Relaxed structures from a DFT study of interstitial C near the interface of SiO2 on 4H-SiC(1-100)

They can include metastable forms and reference structures, such as a clean host or a free molecule. Learned potentials proposed many of the starting structures, and made any amorphous part.

A periodic cell (C81H4O69Si112, charge +1, net moment 1 μB), relaxed in r2SCAN:
266
Lattice="12.3112 0 0 0 10.0772 0 -0.1149 0.7693 25.09" pbc="T T T"
C 4.611 7.211 0.149
Si 7.633 5.185 0.182
Si 4.538 5.298 0.166
C 7.767 7.09 0.196
C 1.499 7.202 0.236
H 3.043 10.05 0.164
Si 10.76 5.165 0.342
Si 1.49 5.312 0.306
C 10.749 7.057 0.366
C 6.084 4.598 1.05
Si 6.17 7.794 1.042
Si 6.105 2.714 1.128
Si 12.305 2.673 1.149
Si 3.037 2.804 1.119
C 9.164 4.563 1.125
Si 3.064 7.785 1.121
Si 9.194 2.719 1.217
C -0.001 4.558 1.17
C 3.044 4.697 1.181
Si 9.221 7.781 1.187
Si 12.289 7.782 1.173
C 3.051 9.653 1.189
C 6.175 9.677 1.15
C 9.201 9.676 1.167
C 12.242 9.661 1.183
Si 1.506 0.218 2.028
Si 4.602 0.227 2.009
C 1.536 2.111 2.027
C 4.561 2.125 2.001
Si 7.674 0.213 2.075
Si 10.731 0.209 2.081
C 7.642 2.109 2.061
C 10.752 2.104 2.066
C 6.157 7.141 2.848
Si 6.119 5.241 2.867
Si 9.191 5.236 2.908
Si 12.292 5.225 2.94
Si 3.054 5.275 2.94
C 9.216 7.132 2.942
C 12.293 7.126 2.937
C 3.062 7.163 2.914
Si 1.52 2.733 3.807
Si 4.58 2.736 3.789
Si 7.661 2.731 3.818
Si 10.75 2.729 3.825
C 1.52 4.622 3.84
C 4.594 4.626 3.803
C 7.654 4.619 3.798
C 10.737 4.616 3.815
Si 1.52 7.773 3.812
Si 4.612 7.778 3.771
Si 7.673 7.76 3.799
Si 10.755 7.756 3.825
C 7.677 9.648 3.837
C 10.742 9.645 3.844
C 1.506 9.661 3.813
C 4.603 9.666 3.795
Si 3.054 0.212 4.681
Si 6.133 0.213 4.69
Si 9.211 0.207 4.72
Si 12.285 0.211 4.706
C -0.023 2.108 4.708
C 3.052 2.108 4.695
C 6.121 2.107 4.686
C 9.208 2.105 4.714
Si 1.512 5.254 5.61
Si 4.597 5.254 5.575
Si 7.669 5.252 5.577
Si 10.746 5.251 5.591
C 1.517 7.148 5.602
C 7.677 7.144 5.583
C 10.754 7.141 5.604
C 4.606 7.151 5.566
Si 6.133 2.733 6.448
Si 3.048 2.735 6.461
Si 9.217 2.732 6.483
Si 12.28 2.736 6.477
C 3.06 4.625 6.495
C 6.128 4.62 6.464
C 9.213 4.621 6.483
C 12.278 4.625 6.505
Si -0.026 7.769 6.491
Si 3.064 7.771 6.465
Si 6.143 7.771 6.457
Si 9.216 7.768 6.48
C -0.031 9.657 6.486
C 3.05 9.661 6.467
C 6.14 9.659 6.468
C 9.22 9.656 6.498
C 4.595 2.108 7.323
Si 1.502 10.294 7.347
Si 4.597 10.291 7.324
C 1.502 2.112 7.357
C 7.67 2.106 7.352
C 10.756 2.115 7.399
Si 7.68 10.291 7.352
Si 10.755 10.293 7.388
Si 6.133 5.254 8.228
C 6.154 7.147 8.235
Si 3.062 5.253 8.277
Si 9.22 5.253 8.26
Si 12.271 5.256 8.288
C -0.033 7.148 8.286
C 3.066 7.148 8.261
C 9.222 7.146 8.265
Si 1.485 2.744 9.119
Si 4.603 2.75 9.066
Si 7.676 2.736 9.114
C 7.665 4.62 9.1
Si 1.516 7.767 9.138
Si 4.627 7.754 9.119
Si 7.687 7.765 9.141
C 4.598 9.649 9.101
C 1.49 9.659 9.132
C 7.693 9.654 9.136
Si 10.757 2.741 9.185
C 1.505 4.628 9.173
C 4.618 4.629 9.172
C 10.738 4.632 9.224
Si 10.738 7.773 9.183
C 10.759 9.663 9.177
C 3.058 2.111 9.903
Si 3.041 10.31 9.912
Si 6.143 10.296 9.938
C 6.114 2.096 9.959
C 9.201 2.106 10.028
Si 9.223 10.301 10.045
C -0.006 2.127 10.115
Si -0.025 10.3 10.081
Si 7.664 5.25 10.846
C 4.664 7.131 10.912
C 7.694 7.148 10.929
C 1.525 7.153 10.935
Si 4.661 5.242 10.987
Si 1.511 5.261 10.952
Si 10.733 5.281 11.035
C 10.722 7.172 11.001
Si 3.024 2.719 11.62
Si 6.101 2.703 11.711
Si 3.101 7.826 11.687
C 3.026 9.671 11.687
C 6.157 9.67 11.744
Si 9.22 2.711 11.801
C 3.076 4.605 11.804
C 9.131 4.586 11.794
Si -0.027 7.78 11.823
Si 6.186 7.787 11.816
C 9.217 9.714 11.836
Si -0.017 2.779 11.933
C 6.214 4.567 11.864
C -0.017 4.673 11.949
Si 9.186 7.834 11.879
C -0.026 9.641 11.888
Si 4.58 10.341 12.284
C 4.529 2.038 12.586
C 7.614 2.135 12.641
C 1.603 2.05 12.653
C 10.739 2.11 12.723
Si 1.542 10.238 12.696
Si 7.665 10.352 12.685
Si 10.753 10.314 12.797
O 8.694 4.963 13.166
O -0.035 7.122 13.325
O 6.427 7.512 13.434
C 3.579 7.633 13.43
Si 7.15 4.47 13.542
O 9.002 7.587 13.515
Si 3.13 5.11 13.597
Si 0.141 5.528 13.634
H 10.67 2.497 13.749
O 7.296 2.85 13.89
O 4.012 6.46 13.883
O 2.108 2.454 13.977
H 3.854 8.48 14.052
Si 3.758 2.521 14.193
O 1.654 5.314 14.183
O 1.776 9.707 14.221
O 7.591 9.731 14.189
Si 7.676 8.097 14.342
O 4.052 4.093 14.439
O 10.792 9.859 14.367
O 11.458 5.092 14.821
O 6.604 5.142 14.866
O 4.193 1.808 15.545
Si 1.72 8.99 15.698
O 2.686 7.682 15.857
O 7.614 7.803 15.925
O 0.187 8.534 15.929
Si 11.136 9.419 15.898
O 11.035 3.082 16.442
Si 11.363 4.668 16.385
Si 6.085 5.091 16.401
O 5.018 6.308 16.55
O 9.911 8.652 16.576
O 11.463 0.601 16.83
O 2.255 10.084 16.773
Si 4.215 2.706 16.931
O 5.503 3.657 16.889
Si 3.924 7.431 16.91
O 2.968 3.731 17.081
O 0.488 4.887 17.141
O 10.134 5.432 17.089
O 4.569 8.937 17.122
Si 8.472 8.329 17.246
O 7.417 5.196 17.263
Si 11.674 2.023 17.49
O 0.92 2.375 17.74
Si 1.554 3.864 17.849
Si 3.559 10.08 17.762
O 4.19 1.484 17.996
Si 8.795 5.495 18.01
O 7.753 9.619 17.964
O 3.21 7.015 18.3
O 8.646 7.106 18.327
O 10.999 2.164 18.94
O 8.902 4.344 19.16
O 3.128 9.527 19.218
O 1.836 4.299 19.375
Si 8.023 10.19 19.501
Si 3.319 7.96 19.618
O 9.597 9.762 19.591
O 7.903 1.771 19.788
O 4.825 7.763 20.151
Si 8.569 3.233 20.333
O 11.7 8.135 20.349
Si 11.28 2.152 20.541
O 7.021 9.306 20.476
O 2.098 7.557 20.56
Si 10.677 9.358 20.727
Si 1.215 4.32 20.872
O 0.214 3.058 21.011
O 11.543 10.702 21.02
O 9.909 2.777 21.128
O 0.378 5.706 21.06
Si 0.597 7.314 21.101
Si 6.118 8.06 21.074
O 6.941 6.669 21.24
O 7.79 4.174 21.442
O 2.446 4.142 21.942
O 9.672 8.983 21.928
Si 7.81 5.644 22.163
O 9.247 6.432 22.352
O 5.492 8.342 22.531
O 0.59 7.889 22.599
Si 9.373 7.904 23.06
O 2.932 8.969 23.104
Si 2.753 4.519 23.485
Si 1.402 8.801 23.639
Si 4.471 8.942 23.605
O 4.102 5.432 23.749
O 7.318 5.474 23.714
O 0.77 10.317 23.674
O 4.965 10.508 23.729
O 7.649 0.92 23.847
O 10.499 0.894 23.876
O 1.468 5.435 23.9
O 7.994 8.258 23.892
H 10.705 5.512 24.025
O 10.644 8.153 24.041
Si 6.172 1.136 24.541
Si 11.988 1.057 24.551
Si 9.074 1.228 24.585
O 2.867 3.275 24.566
O 5.961 2.746 24.741
O -0.084 2.677 24.76
O 9.085 2.85 24.806

A periodic cell (C81H4O69Si112, net moment 2 μB), relaxed in r2SCAN:
266
Lattice="12.3112 0 0 0 10.0772 0 -0.1149 0.7693 25.09" pbc="T T T"
C 4.584 7.19 0.14
Si 7.61 5.161 0.178
Si 4.511 5.279 0.165
C 7.746 7.065 0.183
C 1.466 7.174 0.222
H 3.009 10.024 0.154
Si 10.729 5.137 0.345
Si 1.458 5.283 0.294
C 10.725 7.029 0.37
C 6.055 4.575 1.039
Si 6.142 7.771 1.033
Si 12.271 2.643 1.141
Si 6.071 2.69 1.121
Si 3.005 2.778 1.106
C 9.131 4.535 1.123
Si 3.032 7.758 1.113
C 6.141 9.653 1.14
Si 9.158 2.691 1.212
C 12.281 4.529 1.162
C 3.013 4.672 1.169
Si 9.19 7.754 1.184
Si 12.261 7.753 1.177
C 3.017 9.626 1.179
C 9.164 9.649 1.162
C 12.207 9.631 1.176
Si 1.472 0.189 2.022
Si 4.566 0.2 2.003
C 1.504 2.082 2.012
C 4.527 2.098 1.988
Si 7.635 0.186 2.073
Si 10.694 0.18 2.078
C 7.604 2.083 2.053
C 10.717 2.075 2.055
C 6.119 7.114 2.834
Si 3.016 5.246 2.933
Si 6.081 5.215 2.861
Si 9.149 5.207 2.906
Si 12.255 5.195 2.936
C 3.023 7.134 2.902
C 9.174 7.104 2.935
C 12.256 7.096 2.934
Si 1.483 2.701 3.798
Si 4.539 2.706 3.783
Si 7.614 2.702 3.813
Si 10.708 2.698 3.818
C 1.482 4.591 3.827
C 4.554 4.597 3.791
C 7.61 4.59 3.79
C 10.696 4.586 3.803
Si 1.482 7.743 3.81
Si 4.572 7.749 3.765
Si 7.628 7.732 3.799
Si 10.713 7.727 3.822
C 1.468 9.631 3.801
C 4.564 9.637 3.784
C 7.63 9.62 3.829
C 10.698 9.616 3.834
Si 3.016 0.18 4.676
Si 6.087 0.183 4.695
Si 9.162 0.177 4.714
Si 12.243 0.179 4.697
C 3.013 2.076 4.683
C 6.074 2.077 4.682
C 9.16 2.075 4.694
C 12.25 2.076 4.69
Si 1.468 5.221 5.601
Si 4.549 5.223 5.57
Si 7.614 5.222 5.575
Si 10.695 5.219 5.583
C 1.473 7.116 5.592
C 4.56 7.119 5.555
C 7.621 7.114 5.579
C 10.701 7.11 5.595
Si 3.003 2.7 6.456
Si 6.075 2.7 6.455
Si 9.157 2.701 6.466
Si 12.236 2.7 6.465
C 3.013 4.591 6.481
C 6.075 4.589 6.46
C 9.158 4.591 6.468
C 12.227 4.589 6.481
Si 3.021 7.737 6.464
Si 6.087 7.741 6.467
Si 9.16 7.738 6.479
Si 12.236 7.737 6.481
C 3.01 9.625 6.451
C 6.085 9.629 6.47
C 9.159 9.625 6.483
C 12.234 9.625 6.466
C 1.462 2.072 7.34
C 4.538 2.076 7.332
C 7.614 2.076 7.343
Si 1.465 10.253 7.333
Si 4.541 10.256 7.345
C 10.694 2.082 7.352
Si 7.621 10.259 7.364
Si 10.699 10.259 7.361
Si 6.07 5.222 8.232
C 6.089 7.115 8.245
Si 3.009 5.217 8.269
Si 9.155 5.225 8.251
Si 12.215 5.218 8.264
C 3.02 7.109 8.25
C 9.157 7.116 8.26
C 12.223 7.109 8.263
Si 1.445 2.689 9.115
Si 4.529 2.704 9.095
Si 7.606 2.702 9.113
Si 10.684 2.709 9.13
C 1.444 4.577 9.132
C 7.605 4.591 9.093
Si 1.467 7.731 9.117
Si 4.562 7.731 9.147
Si 7.621 7.746 9.15
C 1.454 9.614 9.092
C 4.537 9.614 9.114
C 7.622 9.631 9.146
C 10.696 9.624 9.134
C 4.556 4.596 9.171
C 10.676 4.602 9.191
Si 10.685 7.739 9.166
C 3 2.054 9.961
C 6.051 2.065 9.96
C 9.144 2.074 9.996
C 12.21 2.081 10.005
Si 2.981 10.237 9.976
Si 6.061 10.258 9.997
Si 9.173 10.267 10.027
Si 12.243 10.258 10.001
Si 7.597 5.232 10.842
Si 1.44 5.205 10.902
C 1.471 7.096 10.886
C 7.626 7.134 10.94
Si 4.582 5.211 10.993
Si 10.683 5.242 11.008
C 4.58 7.13 10.959
C 10.687 7.15 10.991
Si 2.96 2.647 11.723
Si 6.019 2.672 11.71
Si 9.162 2.674 11.768
Si 12.222 2.669 11.804
C 2.967 4.547 11.762
C 9.078 4.558 11.769
Si 2.992 7.725 11.78
Si -0.029 7.759 11.786
Si 6.112 7.8 11.849
C 0.07 9.641 11.809
C 2.833 9.632 11.783
C 6.034 9.674 11.775
C 9.203 9.683 11.821
C 6.159 4.548 11.859
C 12.231 4.587 11.911
Si 9.142 7.809 11.863
C 1.446 10.317 12.003
C 1.443 1.716 12.424
C 7.563 2.112 12.605
C 4.488 2.101 12.674
C 10.688 2.06 12.673
Si 4.448 10.281 12.677
Si 7.598 10.327 12.655
Si 10.791 10.27 12.766
O 8.66 4.953 13.144
O 3.132 6.934 13.23
O -0.036 7.065 13.28
Si 2.951 5.325 13.444
Si 7.122 4.447 13.527
O 6.363 7.495 13.48
O 8.957 7.567 13.5
Si 0.062 5.465 13.601
H 10.676 2.483 13.687
O 7.297 2.83 13.86
H 4.498 9.774 14.065
O 1.532 5.106 14.181
O 7.586 9.732 14.175
Si 1.438 1.477 14.267
Si 4.103 2.86 14.319
O 4.069 4.508 14.286
Si 7.649 8.105 14.332
O 10.902 9.774 14.337
O 1.851 9.986 14.54
O 2.6 2.449 14.806
O 11.382 5.139 14.838
O 6.56 5.059 14.88
O 4.965 2.403 15.592
O 2.941 7.829 15.776
O 7.694 7.853 15.928
Si 1.859 9.046 15.865
Si 11.259 9.403 15.885
O 0.323 8.523 16.023
Si 11.485 4.732 16.405
O 11.103 3.159 16.492
Si 6.282 5.24 16.463
O 5.269 6.515 16.559
O 10.015 8.691 16.604
O 11.576 0.649 16.744
Si 4.134 7.605 16.879
O 0.67 4.927 17.04
O 7.778 5.295 17.005
Si 4.522 2.952 17.061
O 3.168 3.843 17.125
O 2.352 10.046 17.059
Si 8.556 8.376 17.236
O 4.77 9.101 17.156
O 10.414 5.545 17.289
Si 11.8 2.053 17.444
O 5.682 4.026 17.373
O 1.055 2.421 17.635
Si 1.704 3.904 17.782
Si 3.76 10.192 17.87
O 4.358 1.616 17.972
Si 8.971 5.574 18.019
O 7.82 9.658 17.956
O 3.326 7.2 18.23
O 8.721 7.171 18.35
O 11.158 2.121 18.914
O 8.909 4.39 19.144
O 1.895 4.297 19.34
O 3.464 9.649 19.368
Si 8.051 10.215 19.497
Si 3.436 8.035 19.618
O 9.629 9.819 19.619
O 7.92 1.799 19.771
O 4.891 7.656 20.19
Si 8.601 3.257 20.301
O 11.733 8.172 20.306
Si 11.345 2.158 20.52
O 2.128 7.668 20.463
O 7.042 9.318 20.464
Si 10.71 9.378 20.733
Si 1.266 4.339 20.826
O 0.257 3.087 21.004
O 0.456 5.746 20.978
Si 0.649 7.356 21.031
O 9.961 2.797 21.054
Si 6.168 8.059 21.091
O 11.575 10.719 21.058
O 7.019 6.69 21.264
O 7.831 4.169 21.437
O 2.477 4.158 21.919
O 9.708 8.947 21.919
Si 7.852 5.63 22.173
O 9.296 6.397 22.374
O 0.613 7.88 22.549
O 5.513 8.357 22.536
Si 9.403 7.881 23.061
O 2.921 8.949 23.096
Si 2.741 4.508 23.474
Si 1.386 8.779 23.628
Si 4.459 8.926 23.6
O 4.086 5.422 23.743
O 7.325 5.447 23.707
O 0.745 10.292 23.669
O 4.928 10.5 23.725
O 7.616 0.892 23.84
O 10.464 0.865 23.871
O 1.444 5.411 23.884
O 8.016 8.23 23.883
H 10.676 5.482 24.03
O 10.669 8.133 24.046
Si 11.956 1.026 24.546
Si 6.141 1.117 24.537
O 2.845 3.257 24.548
Si 9.04 1.199 24.584
O 5.933 2.727 24.729
O 12.192 2.646 24.75
O 9.049 2.822 24.799

A periodic cell (C81H4O69Si112, net moment 2 μB), relaxed in r2SCAN:
266
Lattice="12.3112 0 0 0 10.0772 0 -0.1149 0.7693 25.09" pbc="T T T"
Si 7.641 5.164 0.19
Si 4.546 5.272 0.167
C 7.777 7.069 0.207
C 1.509 7.179 0.235
C 4.623 7.187 0.153
H 3.055 10.026 0.174
Si 10.769 5.141 0.347
Si 1.498 5.289 0.309
C 10.76 7.034 0.369
Si 6.116 2.688 1.136
Si 3.046 2.779 1.117
C 9.173 4.539 1.127
C 6.092 4.573 1.052
Si 3.075 7.759 1.129
Si 6.18 7.769 1.055
Si 0.005 2.648 1.156
Si 9.206 2.695 1.224
C 0.009 4.534 1.171
C 3.054 4.673 1.18
Si 9.233 7.757 1.198
Si 12.301 7.758 1.18
C 3.064 9.627 1.198
C 12.257 9.636 1.19
C 6.187 9.652 1.159
C 9.215 9.652 1.179
Si 1.52 0.192 2.042
Si 4.612 0.2 2.023
C 1.549 2.084 2.029
C 4.57 2.099 2.002
Si 7.685 0.187 2.088
Si 10.748 0.184 2.095
C 7.654 2.084 2.066
C 10.765 2.079 2.069
Si -0.006 5.199 2.946
Si 3.066 5.247 2.945
Si 6.129 5.214 2.875
Si 9.202 5.21 2.914
C -0.004 7.099 2.94
C 3.074 7.135 2.917
C 6.168 7.114 2.854
C 9.228 7.107 2.948
Si 1.536 2.703 3.816
Si 4.59 2.706 3.797
Si 7.673 2.704 3.826
Si 10.766 2.701 3.832
C 1.533 4.593 3.839
C 4.604 4.597 3.805
C 7.665 4.592 3.8
C 10.75 4.588 3.813
Si 1.534 7.744 3.824
Si 4.622 7.75 3.784
Si 7.684 7.734 3.812
Si 10.771 7.73 3.834
C 1.524 9.631 3.823
C 4.615 9.638 3.806
C 7.69 9.622 3.845
C 10.765 9.619 3.853
Si -0.002 0.181 4.731
Si 3.068 0.18 4.706
Si 6.144 0.184 4.708
Si 9.231 0.18 4.726
C -0.006 2.078 4.711
C 3.065 2.077 4.702
C 6.133 2.079 4.689
C 9.224 2.078 4.711
Si 1.526 5.222 5.615
Si 4.606 5.224 5.584
Si 7.678 5.224 5.584
Si 10.759 5.223 5.592
C 1.532 7.117 5.608
C 4.616 7.121 5.574
C 7.686 7.117 5.59
C 10.769 7.113 5.606
Si -0.01 2.7 6.486
Si 3.063 2.698 6.476
Si 6.144 2.701 6.458
Si 9.235 2.705 6.484
C -0.022 4.591 6.495
C 3.071 4.59 6.497
C 6.138 4.59 6.466
C 9.226 4.594 6.476
Si -0.01 7.74 6.504
Si 3.077 7.737 6.487
Si 6.15 7.744 6.477
Si 9.23 7.743 6.486
C 0.005 9.627 6.514
C 3.068 9.625 6.489
C 6.152 9.632 6.481
C 9.245 9.63 6.49
C 4.609 2.072 7.331
C 7.691 2.082 7.343
C 1.52 2.068 7.365
C 10.773 2.084 7.396
Si 1.545 10.252 7.418
Si 4.606 10.251 7.367
Si 7.705 10.264 7.35
Si 10.778 10.261 7.396
Si 6.14 5.225 8.236
Si -0.031 5.223 8.277
Si 3.066 5.217 8.285
Si 9.23 5.23 8.255
C -0.022 7.118 8.287
C 3.073 7.11 8.275
C 6.158 7.115 8.25
C 9.23 7.121 8.264
Si 1.508 2.68 9.131
Si 4.611 2.704 9.082
Si 7.698 2.716 9.107
C 1.5 4.567 9.143
C 7.68 4.602 9.093
Si 4.63 7.728 9.148
Si 7.694 7.757 9.142
C 4.633 9.599 9.133
C 7.729 9.639 9.109
Si 10.777 2.71 9.186
C 4.622 4.595 9.175
C 10.746 4.603 9.207
Si 1.528 7.74 9.162
Si 10.747 7.747 9.185
C 1.564 9.626 9.23
C 10.786 9.635 9.175
C 3.075 2.046 9.923
C 6.145 2.086 9.943
Si 6.185 10.275 9.945
C 9.221 2.084 10.022
Si 9.247 10.276 10.039
C 0.005 2.088 10.118
Si 0.002 10.26 10.1
Si 3.173 10.233 10.156
Si 7.675 5.265 10.833
Si 1.462 5.197 10.908
C 1.468 7.062 10.908
C 4.641 7.123 10.949
C 7.681 7.152 10.932
Si 4.652 5.226 10.989
Si 10.727 5.254 11.013
C 10.703 7.143 11.001
Si 3.055 2.712 11.604
Si 6.143 2.765 11.669
C 3.021 4.576 11.746
C 6.292 9.684 11.69
Si 9.241 2.699 11.793
C 6.243 4.607 11.849
C 9.136 4.573 11.773
Si 3.025 7.553 11.785
Si -0.043 7.745 11.816
Si 6.167 7.821 11.831
C 9.242 9.699 11.834
Si 0.001 2.737 11.935
C -0.053 4.627 11.935
Si 9.168 7.825 11.881
C 12.235 9.61 11.89
C 2.874 9.356 12.004
Si 4.801 0.467 12.265
C 1.648 2.012 12.65
C 7.634 2.145 12.622
C 4.603 2.24 12.566
C 10.75 2.079 12.732
Si 7.706 10.354 12.665
Si 1.429 10.197 12.775
Si 10.74 10.28 12.802
O 8.723 4.967 13.146
C 3.79 9.517 13.208
O 3.222 6.822 13.252
O -0.046 7.085 13.322
Si 7.178 4.477 13.522
Si 2.945 5.244 13.477
O 6.348 7.537 13.464
O 8.939 7.582 13.516
Si 0.059 5.481 13.625
H 10.678 2.48 13.753
O 2.18 2.475 13.944
O 7.333 2.861 13.875
H 3.741 8.844 14.041
Si 3.815 2.743 14.134
O 1.52 5.147 14.225
O 7.598 9.757 14.183
Si 7.623 8.126 14.339
O 1.425 9.8 14.348
O 3.995 4.372 14.362
O 10.766 9.791 14.371
O 11.333 5.108 14.805
O 6.638 5.142 14.857
O 4.239 2.032 15.495
O 2.702 7.785 15.736
Si 1.624 9.017 15.748
O 7.577 7.842 15.933
Si 11.108 9.407 15.913
O 0.128 8.478 16.076
Si 11.279 4.706 16.372
Si 6.055 5.188 16.365
O 5.005 6.433 16.399
O 10.957 3.121 16.458
O 9.865 8.702 16.622
O 11.453 0.639 16.776
Si 3.924 7.55 16.805
O 2.192 10.095 16.83
Si 4.164 2.837 16.907
O 5.431 3.813 16.948
O 2.898 3.838 17.04
O 0.399 4.944 17.139
O 10.063 5.48 17.089
O 4.562 9.052 17.055
O 7.35 5.303 17.28
Si 8.423 8.367 17.256
Si 11.639 2.05 17.461
O 0.879 2.433 17.705
Si 3.543 10.16 17.74
Si 1.491 3.931 17.816
O 4.12 1.588 17.945
Si 8.737 5.55 18.02
O 7.705 9.655 17.981
O 3.223 7.12 18.205
O 8.606 7.159 18.358
O 10.982 2.149 18.926
O 8.843 4.372 19.15
O 3.207 9.594 19.222
O 1.803 4.338 19.349
Si 7.991 10.209 19.514
Si 3.334 8.007 19.562
O 9.566 9.785 19.611
O 7.871 1.79 19.799
O 4.82 7.743 20.133
Si 8.541 3.254 20.324
O 11.689 8.163 20.344
Si 11.263 2.17 20.523
O 2.084 7.6 20.473
O 6.996 9.318 20.491
Si 10.659 9.377 20.732
Si 1.204 4.341 20.853
O 11.519 0.648 21.029
O 0.196 3.082 20.988
O 0.383 5.736 21.048
O 9.896 2.81 21.102
Si 0.605 7.344 21.068
Si 6.105 8.053 21.065
O 6.942 6.67 21.232
O 7.77 4.176 21.45
O 2.435 4.146 21.928
O 9.67 8.98 21.94
Si 7.803 5.647 22.165
O 9.246 6.425 22.348
O 5.481 8.316 22.525
O 0.62 7.895 22.574
Si 9.379 7.893 23.066
O 2.945 8.96 23.111
Si 2.751 4.505 23.478
Si 1.415 8.787 23.642
Si 4.482 8.921 23.615
O 4.104 5.415 23.744
O 7.316 5.472 23.715
O 0.782 10.303 23.679
O 4.984 10.483 23.733
O 7.663 0.896 23.858
O 10.511 0.87 23.887
O 1.469 5.421 23.898
O 8.002 8.24 23.902
H 10.712 5.493 24.027
O 10.658 8.129 24.042
Si 12 1.036 24.562
Si 6.187 1.111 24.554
Si 9.087 1.204 24.6
O 2.87 3.259 24.557
O 5.974 2.721 24.745
O -0.074 2.655 24.764
O 9.097 2.826 24.812
